Relaxed structures: P63/mmc La(0001) on Pm-3m ScAl3(111)

7 cells of La(0001) on 3 of ScAl3(111), with [1-540] along [1-21]; the film is strained by +0.7% and +0.7% in the plane and −0.7% along its normal. The learned potential PET-MAD placed the film on the substrate, for up to three pairs of terminations. DFT then relaxed up to 6 Å on each side of the interface, with the rest of the substrate held and the rest of the film rigid, and the same atoms of each slab alone.

The interface (Al45La28Sc15), relaxed in r2SCAN+rVV10:
88
Lattice="0 9.9926 0 -8.6538 -4.9963 0 0 0 34.56" pbc="T T F"
Al -7.195 -4.149 6.823
Al -5.771 -1.688 6.824
Al -7.231 0.847 6.825
Al -4.311 0.848 6.823
Al -1.462 0.847 6.825
Al -2.887 3.308 6.824
Al -4.347 5.843 6.825
Al -1.426 5.844 6.823
Al -0.002 8.304 6.824
Sc -2.889 -1.661 6.91
Sc -5.774 3.335 6.91
Sc -0.005 3.335 6.91
Al -7.203 -2.502 9.225
Al -4.34 -2.502 9.225
Al -2.888 0.013 9.224
Al -7.224 2.494 9.225
Al -4.318 2.494 9.225
Al -1.455 2.494 9.225
Al -5.772 5.01 9.224
Al -0.003 5.01 9.224
Al -1.434 7.49 9.225
Sc -5.772 0.001 9.287
Sc -0.003 0.001 9.287
Sc -2.888 4.997 9.287
Sc -5.769 -3.331 11.604
Al -7.212 -0.833 11.604
Al -4.327 -0.833 11.604
Al -1.442 -0.833 11.604
Al -5.769 1.665 11.604
Sc -2.885 1.665 11.604
Al 0 1.665 11.604
Al -7.212 4.164 11.604
Al -4.327 4.164 11.604
Al -1.442 4.164 11.604
Al -2.885 6.662 11.604
Sc 0 6.662 11.604
Sc -5.76 3.335 13.848
Al -0.013 8.328 13.932
Al -7.224 -4.153 13.966
Sc -8.65 -1.671 14
Al -5.768 -1.683 14.009
Al -7.207 0.809 13.959
Al -4.326 0.827 13.951
Al -1.464 0.849 14.007
Al -2.868 3.341 13.974
Al -4.322 5.839 13.953
Al -1.422 5.838 14.008
Sc -2.878 8.328 14.033
Al -7.169 2.492 16.137
Al -4.361 2.55 16.2
Al -5.823 4.934 16.209
Sc -5.739 0.011 16.318
Sc -2.922 5.022 16.303
Sc -0.018 9.955 16.28
Al -4.406 -2.534 16.444
Al -7.235 -2.55 16.533
Al -8.605 0.002 16.507
Al -2.88 0.112 16.475
Al -1.351 7.433 16.484
Al -1.455 2.56 16.556
La -3.967 1.899 19.141
La -7.784 2.592 19.079
La -5.399 5.696 19.119
La -2.883 -1.648 19.186
La -1.615 4.823 19.314
La -6.746 -0.915 19.37
La -0.367 1.163 19.352
La -7.22 0.894 22.015
La -2.212 6.578 22.037
La -5.99 -2.631 22.077
La -3.515 0.15 22.118
La -1.06 3.062 22.119
La -4.752 3.759 22.106
La -8.443 4.444 22.152
La -7.916 -3.119 25.095
La -1.735 -0.978 25.095
La -5.444 -0.264 25.095
La -2.971 2.59 25.095
La -6.68 3.304 25.095
La -0.498 5.445 25.095
La -4.207 6.159 25.095
La -3.814 -1.69 27.846
La -7.523 -0.976 27.846
La -1.342 1.165 27.846
La -5.051 1.879 27.846
La -2.578 4.734 27.846
La -6.287 5.447 27.846
La -0.105 7.589 27.846

The strained slab of P63/mmc La(0001) alone (La28), relaxed in r2SCAN+rVV10:
28
Lattice="0 9.9926 0 -8.6538 -4.9963 0 0 0 21.6" pbc="T T F"
La -7.623 -3.631 6.463
La -5.151 -0.776 6.463
La -2.678 2.079 6.463
La -6.387 2.793 6.463
La -0.206 4.934 6.463
La -3.914 5.648 6.463
La -1.442 8.503 6.463
La -5.593 -3.057 9.287
La -3.12 -0.201 9.287
La -6.829 0.512 9.287
La -0.648 2.654 9.287
La -4.357 3.367 9.287
La -8.065 4.081 9.287
La -1.884 6.222 9.287
La -7.636 -3.663 12.341
La -5.163 -0.808 12.341
La -2.69 2.047 12.341
La -6.399 2.761 12.341
La -0.218 4.902 12.341
La -3.927 5.616 12.341
La -1.454 8.471 12.341
La -7.242 -1.52 15.092
La -1.061 0.622 15.092
La -4.77 1.335 15.092
La -8.479 2.049 15.092
La -2.297 4.191 15.092
La -6.006 4.904 15.092
La -3.534 7.759 15.092
